Relaxed structures from a DFT study of Mg at the coincidence interface of Rh(111) with O-terminated α-quartz SiO2(0001)

They can include metastable forms and reference structures, such as a clean host or a free molecule. Learned potentials proposed many of the starting structures, and made any amorphous part.

A slab (MgO48Rh91Si20, net moment 5.3 μB), relaxed in r2SCAN with the first 25 atoms held:
160
Lattice="9.4058 2.3273 0 -6.7184 6.982 0 0 0 39.36" pbc="T T F"
Si 6.759 2.801 15.211
Si -1.368 5.138 15.159
Si 3.538 5.823 15.162
Si 2.086 1.313 15.308
O 3.373 4.377 15.846
O -1.417 3.805 16.044
O 6.399 4.162 15.973
O -1.533 6.417 16.189
O -4.511 6.906 16.183
O 1.36 2.375 16.344
O -0.164 8.589 16.314
O 3.611 6.901 16.414
Rh -2.983 6.443 17.659
Rh 3.714 4.147 17.835
Rh -0.254 1.803 17.93
Rh 5.121 1.808 17.916
Rh 1.062 4.144 17.946
Rh 6.403 4.155 17.924
Rh -0.327 6.392 17.92
Rh 5.032 6.444 17.935
Rh -5.687 6.505 17.917
Rh 1.053 8.769 17.938
Rh 2.431 1.874 18.037
Rh -1.655 4.065 17.965
Rh 2.333 6.461 17.959
O -1.008 1.524 6.526
O 3.76 2.568 6.522
O -4.145 4.895 6.541
O 0.38 6.109 6.5
O 3.198 3.739 7.469
O -4.7 6.044 7.519
O -0.064 7.271 7.525
O -1.518 2.646 7.561
Si 0.859 6.037 8.044
Si -0.591 1.415 8.087
Si 4.125 2.561 8.099
Si -3.8 4.83 8.121
O 2.369 6.277 8.491
O 0.896 1.686 8.586
O 5.584 2.908 8.636
O -2.35 5.137 8.697
O 3.456 1.51 9.123
O 8.156 2.642 9.066
O 0.231 5.003 9.107
O 4.898 6.105 9.117
Si 1.97 1.364 9.743
Si 6.691 2.545 9.748
Si 3.395 5.96 9.692
Si -1.218 4.815 9.792
O 3.218 4.478 10.316
O -4.935 6.851 10.319
O -0.269 8.048 10.335
O -1.294 3.298 10.352
O 3.126 7.01 10.893
O 1.786 2.401 10.976
O 6.607 3.58 10.986
O -1.405 5.822 11.044
Si -5.677 6.042 11.511
Si -2.097 2.58 11.568
Si 2.479 3.737 11.56
Si -0.883 7.245 11.599
O -3.243 3.577 12.082
O 1.358 4.685 12.22
O 2.532 9.228 12.166
O -2.122 8.009 12.301
O 3.555 3.381 12.709
O -4.617 5.714 12.672
O 0.302 7.035 12.678
O -1.087 2.246 12.792
Si -3.703 4.544 13.283
Si -0.312 0.957 13.398
Si 4.353 2.175 13.425
Si 1.047 5.783 13.368
O 5.796 2.666 13.923
O 1.147 1.295 13.987
O -2.453 5.268 13.987
O 2.384 6.271 14.119
O 4.922 5.984 14.359
O 0.096 5.159 14.495
O 8.267 2.674 14.642
O 3.553 1.639 14.726
Rh 5.074 3.374 20.044
Rh 7.771 3.383 20.047
Rh 1.029 5.691 20.042
Rh 1.056 1.027 20.118
Rh 3.756 1.041 20.056
Rh -3.014 3.374 20.058
Rh -0.312 3.374 20.118
Rh 2.403 3.378 20.125
Rh -4.314 5.701 20.071
Rh -1.672 5.696 20.06
Rh 3.726 5.689 20.124
Rh -0.296 8.01 20.128
Rh 2.404 8.038 20.059
Rh -1.64 2.573 22.276
Rh 1.046 2.58 22.293
Rh 3.737 2.572 22.265
Rh 6.426 2.576 22.284
Rh 9.104 2.572 22.259
Rh -2.987 4.916 22.251
Rh -0.306 4.901 22.29
Rh 2.39 4.909 22.287
Rh 5.078 4.9 22.265
Rh -4.329 7.229 22.268
Rh -1.629 7.231 22.292
Rh 1.042 7.226 22.275
Rh 3.731 7.229 22.296
Rh -0.3 1.801 24.471
Rh 2.39 1.795 24.483
Rh 5.076 1.796 24.479
Rh -1.652 4.131 24.47
Rh 1.043 4.138 24.481
Rh 3.74 4.119 24.471
Rh 6.419 4.129 24.465
Rh -5.673 6.453 24.472
Rh -2.985 6.454 24.469
Rh -0.301 6.456 24.483
Rh 2.391 6.46 24.474
Rh 5.076 6.455 24.471
Rh 1.043 8.784 24.483
Rh 1.046 1.033 26.66
Rh 3.738 1.026 26.677
Rh -2.985 3.35 26.663
Rh -0.301 3.343 26.677
Rh 2.382 3.362 26.667
Rh 5.069 3.357 26.664
Rh 7.765 3.352 26.68
Rh -4.332 5.681 26.68
Rh -1.634 5.678 26.684
Rh 1.043 5.681 26.667
Rh 3.732 5.687 26.681
Rh -0.291 8.015 26.702
Rh 2.391 8.017 26.677
Rh 1.057 2.576 28.846
Rh 2.391 4.908 28.838
Rh 5.077 4.902 28.839
Rh -4.32 7.238 28.846
Rh -1.641 2.573 28.864
Rh 3.739 2.573 28.853
Rh 6.438 2.573 28.892
Rh 9.092 2.571 28.884
Rh -2.982 4.912 28.853
Rh -0.294 4.912 28.858
Rh -1.627 7.243 28.87
Rh 3.721 7.244 28.86
Rh 1.044 7.256 28.886
Rh -0.283 1.836 31.001
Rh 2.359 1.797 31.013
Rh 5.04 1.884 31.043
Rh -1.638 4.111 31.023
Rh 1.055 4.138 31.005
Rh 3.742 4.132 31.006
Rh 6.418 4.188 31.001
Rh -5.651 6.442 31.001
Rh -3.04 6.419 31.039
Rh -0.253 6.402 31.043
Rh 2.42 6.426 31.001
Rh 5.06 6.462 31.015
Mg 1.031 8.789 31.424
Rh -1.633 7.25 32.901

A slab (MgO48Rh91Si20, net moment 3.1 μB), relaxed in r2SCAN with the first 25 atoms held:
160
Lattice="9.4058 2.3273 0 -6.7184 6.982 0 0 0 39.36" pbc="T T F"
Si 6.759 2.801 15.211
Si -1.368 5.138 15.159
Si 3.538 5.823 15.162
Si 2.086 1.313 15.308
O 3.373 4.377 15.846
O -1.417 3.805 16.044
O 6.399 4.162 15.973
O -1.533 6.417 16.189
O -4.511 6.906 16.183
O 1.36 2.375 16.344
O -0.164 8.589 16.314
O 3.611 6.901 16.414
Rh -2.983 6.443 17.659
Rh 3.714 4.147 17.835
Rh -0.254 1.803 17.93
Rh 5.121 1.808 17.916
Rh 1.062 4.144 17.946
Rh 6.403 4.155 17.924
Rh -0.327 6.392 17.92
Rh 5.032 6.444 17.935
Rh -5.687 6.505 17.917
Rh 1.053 8.769 17.938
Rh 2.431 1.874 18.037
Rh -1.655 4.065 17.965
Rh 2.333 6.461 17.959
O -1.009 1.522 6.524
O 3.761 2.565 6.52
O -4.144 4.893 6.539
O 0.379 6.108 6.499
O 3.199 3.737 7.467
O -4.699 6.042 7.517
O -0.065 7.269 7.524
O -1.518 2.644 7.56
Si 0.859 6.035 8.042
Si -0.591 1.413 8.085
Si 4.126 2.559 8.097
Si -3.8 4.828 8.118
O 2.37 6.275 8.488
O 0.897 1.684 8.584
O 5.584 2.907 8.634
O -2.35 5.136 8.696
O 3.456 1.509 9.121
O 8.156 2.641 9.065
O 0.231 5.002 9.106
O 4.899 6.103 9.115
Si 1.97 1.363 9.741
Si 6.691 2.545 9.747
Si 3.395 5.959 9.69
Si -1.218 4.814 9.791
O 3.217 4.478 10.315
O -4.934 6.85 10.318
O -0.269 8.048 10.334
O -1.294 3.297 10.352
O 3.126 7.01 10.89
O 1.786 2.401 10.973
O 6.607 3.58 10.985
O -1.405 5.822 11.043
Si -5.677 6.042 11.51
Si -2.097 2.579 11.568
Si 2.479 3.737 11.559
Si -0.883 7.244 11.598
O -3.242 3.576 12.082
O 1.359 4.684 12.22
O 2.533 9.227 12.166
O -2.122 8.007 12.301
O 3.556 3.38 12.707
O -4.618 5.712 12.671
O 0.303 7.034 12.677
O -1.086 2.245 12.791
Si -3.703 4.543 13.283
Si -0.312 0.956 13.398
Si 4.353 2.175 13.425
Si 1.047 5.782 13.367
O 5.796 2.666 13.923
O 1.147 1.295 13.987
O -2.453 5.268 13.987
O 2.384 6.27 14.118
O 4.922 5.984 14.359
O 0.096 5.16 14.495
O 8.267 2.673 14.641
O 3.553 1.64 14.726
Rh 5.073 3.374 20.046
Rh 7.769 3.384 20.048
Rh 1.031 5.692 20.044
Rh 1.055 1.027 20.119
Rh 3.757 1.04 20.053
Rh -3.014 3.375 20.057
Rh -0.313 3.374 20.117
Rh 2.404 3.379 20.12
Rh -4.315 5.7 20.073
Rh -1.672 5.696 20.06
Rh 3.726 5.691 20.127
Rh -0.296 8.01 20.127
Rh 2.403 8.039 20.057
Rh -1.638 2.572 22.277
Rh 1.046 2.578 22.29
Rh 3.735 2.572 22.259
Rh 6.425 2.576 22.283
Rh 9.105 2.573 22.259
Rh -2.986 4.915 22.252
Rh -0.308 4.901 22.288
Rh 2.387 4.911 22.287
Rh 5.077 4.901 22.27
Rh -4.327 7.229 22.268
Rh -1.63 7.232 22.291
Rh 1.043 7.227 22.274
Rh 3.733 7.228 22.301
Rh -0.297 1.802 24.481
Rh 2.395 1.797 24.477
Rh 5.077 1.798 24.477
Rh -1.647 4.131 24.472
Rh 1.041 4.133 24.474
Rh 3.73 4.12 24.469
Rh 6.418 4.128 24.466
Rh -5.669 6.457 24.471
Rh -2.983 6.456 24.469
Rh -0.3 6.455 24.481
Rh 2.392 6.465 24.48
Rh 5.082 6.452 24.478
Rh 1.043 8.787 24.476
Rh 1.037 1.034 26.677
Rh 3.73 1.028 26.678
Rh -0.296 3.346 26.689
Rh -2.987 3.355 26.654
Rh 2.389 3.364 26.659
Rh 5.08 3.353 26.671
Rh 7.769 3.359 26.681
Rh -4.331 5.688 26.677
Rh -1.636 5.678 26.683
Rh 1.042 5.683 26.673
Rh 3.736 5.683 26.682
Rh -0.292 8.015 26.696
Rh 2.396 8.011 26.66
Rh 3.732 2.58 28.844
Rh -2.985 4.905 28.842
Rh 2.39 4.908 28.836
Rh 5.08 4.906 28.837
Rh 1.051 7.235 28.848
Rh 3.736 7.235 28.842
Rh -1.622 2.58 28.895
Rh 1.038 2.563 28.894
Rh 6.432 2.589 28.87
Rh 9.1 2.598 28.889
Rh -0.298 4.895 28.868
Rh -4.338 7.242 28.863
Rh -1.642 7.234 28.872
Rh 2.426 1.781 31.012
Rh 5.075 1.911 31.043
Rh 3.709 4.13 31.005
Rh 6.381 4.139 31.008
Rh -1.641 4.179 31.013
Rh 1.072 4.163 31.005
Rh -5.66 6.42 31.005
Rh -3.077 6.405 31.041
Rh -0.204 6.407 31.046
Rh 5.09 6.437 31.005
Rh 2.401 6.482 31.005
Rh 1.006 8.768 31.013
Mg -0.298 1.806 31.371
Rh -1.645 7.236 32.851

A slab (MgO48Rh91Si20, net moment 3.9 μB), relaxed in r2SCAN with the first 25 atoms held:
160
Lattice="9.4058 2.3273 0 -6.7184 6.982 0 0 0 39.36" pbc="T T F"
Si 6.759 2.801 15.211
Si -1.368 5.138 15.159
Si 3.538 5.823 15.162
Si 2.086 1.313 15.308
O 3.373 4.377 15.846
O -1.417 3.805 16.044
O 6.399 4.162 15.973
O -1.533 6.417 16.189
O -4.511 6.906 16.183
O 1.36 2.375 16.344
O -0.164 8.589 16.314
O 3.611 6.901 16.414
Rh -2.983 6.443 17.659
Rh 3.714 4.147 17.835
Rh -0.254 1.803 17.93
Rh 5.121 1.808 17.916
Rh 1.062 4.144 17.946
Rh 6.403 4.155 17.924
Rh -0.327 6.392 17.92
Rh 5.032 6.444 17.935
Rh -5.687 6.505 17.917
Rh 1.053 8.769 17.938
Rh 2.431 1.874 18.037
Rh -1.655 4.065 17.965
Rh 2.333 6.461 17.959
O -1.008 1.523 6.525
O 3.76 2.567 6.521
O -4.146 4.896 6.54
O 0.379 6.109 6.5
O 3.197 3.739 7.469
O -4.701 6.045 7.519
O -0.065 7.27 7.524
O -1.518 2.645 7.56
Si 0.859 6.036 8.043
Si -0.592 1.414 8.086
Si 4.125 2.56 8.098
Si -3.801 4.83 8.12
O 2.369 6.277 8.49
O 0.896 1.685 8.585
O 5.584 2.908 8.636
O -2.351 5.137 8.697
O 3.456 1.51 9.122
O 8.156 2.642 9.065
O 0.23 5.002 9.105
O 4.898 6.104 9.116
Si 1.97 1.363 9.742
Si 6.69 2.545 9.748
Si 3.395 5.959 9.691
Si -1.219 4.814 9.792
O 3.217 4.478 10.315
O -4.935 6.85 10.319
O -0.269 8.047 10.334
O -1.294 3.297 10.351
O 3.126 7.01 10.892
O 1.786 2.401 10.975
O 6.607 3.579 10.986
O -1.405 5.822 11.043
Si -5.677 6.042 11.511
Si -2.097 2.58 11.568
Si 2.479 3.737 11.559
Si -0.883 7.244 11.598
O -3.243 3.576 12.082
O 1.358 4.684 12.221
O 2.532 9.227 12.166
O -2.122 8.008 12.301
O 3.556 3.38 12.707
O -4.617 5.713 12.672
O 0.303 7.035 12.677
O -1.086 2.245 12.791
Si -3.703 4.544 13.283
Si -0.312 0.957 13.398
Si 4.353 2.175 13.425
Si 1.047 5.783 13.367
O 5.796 2.666 13.923
O 1.147 1.295 13.987
O -2.453 5.268 13.987
O 2.384 6.27 14.119
O 4.922 5.984 14.36
O 0.096 5.16 14.495
O 8.267 2.674 14.641
O 3.553 1.639 14.726
Rh 5.073 3.373 20.045
Rh 7.77 3.382 20.048
Rh 1.03 5.691 20.046
Rh 1.056 1.027 20.118
Rh 3.758 1.039 20.053
Rh -3.013 3.374 20.058
Rh -0.313 3.373 20.115
Rh 2.402 3.379 20.122
Rh -4.313 5.701 20.07
Rh -1.67 5.696 20.062
Rh 3.727 5.69 20.122
Rh -0.295 8.009 20.127
Rh 2.404 8.037 20.06
Rh -1.639 2.573 22.276
Rh 1.046 2.578 22.288
Rh 3.738 2.572 22.258
Rh 6.426 2.577 22.284
Rh 9.105 2.571 22.257
Rh -2.987 4.915 22.252
Rh -0.307 4.901 22.295
Rh 2.388 4.908 22.286
Rh 5.079 4.9 22.266
Rh -4.326 7.228 22.267
Rh -1.628 7.232 22.292
Rh 1.044 7.224 22.28
Rh 3.734 7.226 22.295
Rh -0.297 1.798 24.469
Rh 2.399 1.796 24.473
Rh 5.078 1.8 24.478
Rh -1.651 4.13 24.472
Rh 1.038 4.127 24.48
Rh 3.738 4.12 24.464
Rh 6.42 4.129 24.476
Rh -5.669 6.455 24.468
Rh -2.984 6.453 24.469
Rh -0.298 6.461 24.491
Rh 2.397 6.454 24.48
Rh 5.08 6.454 24.472
Rh 1.047 8.786 24.475
Rh 1.04 1.032 26.667
Rh 3.735 1.027 26.677
Rh -2.984 3.347 26.672
Rh -0.292 3.349 26.672
Rh 2.39 3.36 26.662
Rh 5.077 3.356 26.68
Rh 7.764 3.358 26.68
Rh -4.328 5.678 26.679
Rh -1.639 5.672 26.681
Rh 1.049 5.684 26.674
Rh 3.733 5.684 26.672
Rh -0.293 8.011 26.686
Rh 2.396 8.021 26.665
Rh 1.057 2.578 28.844
Rh 2.394 4.905 28.836
Rh 1.046 7.233 28.848
Rh 3.733 7.23 28.84
Rh -1.657 2.575 28.896
Rh 3.751 2.579 28.86
Rh 6.418 2.599 28.905
Rh 9.09 2.583 28.858
Rh -2.98 4.894 28.863
Rh -0.295 4.908 28.851
Rh 5.1 4.896 28.889
Rh -4.32 7.232 28.853
Rh -1.635 7.229 28.855
Rh -0.256 1.781 30.998
Rh 2.389 1.809 31.017
Rh 5.049 1.858 31.023
Rh 1.032 4.109 31.006
Rh 3.691 4.124 30.997
Rh -1.625 4.173 31.018
Rh -3.063 6.41 31.046
Rh -0.2 6.425 31.032
Rh 2.419 6.44 31.004
Rh -5.685 6.463 31.013
Rh 5.066 6.487 31.004
Rh 1.079 8.754 31.008
Mg 6.433 4.146 31.401
Rh -1.621 7.209 32.873
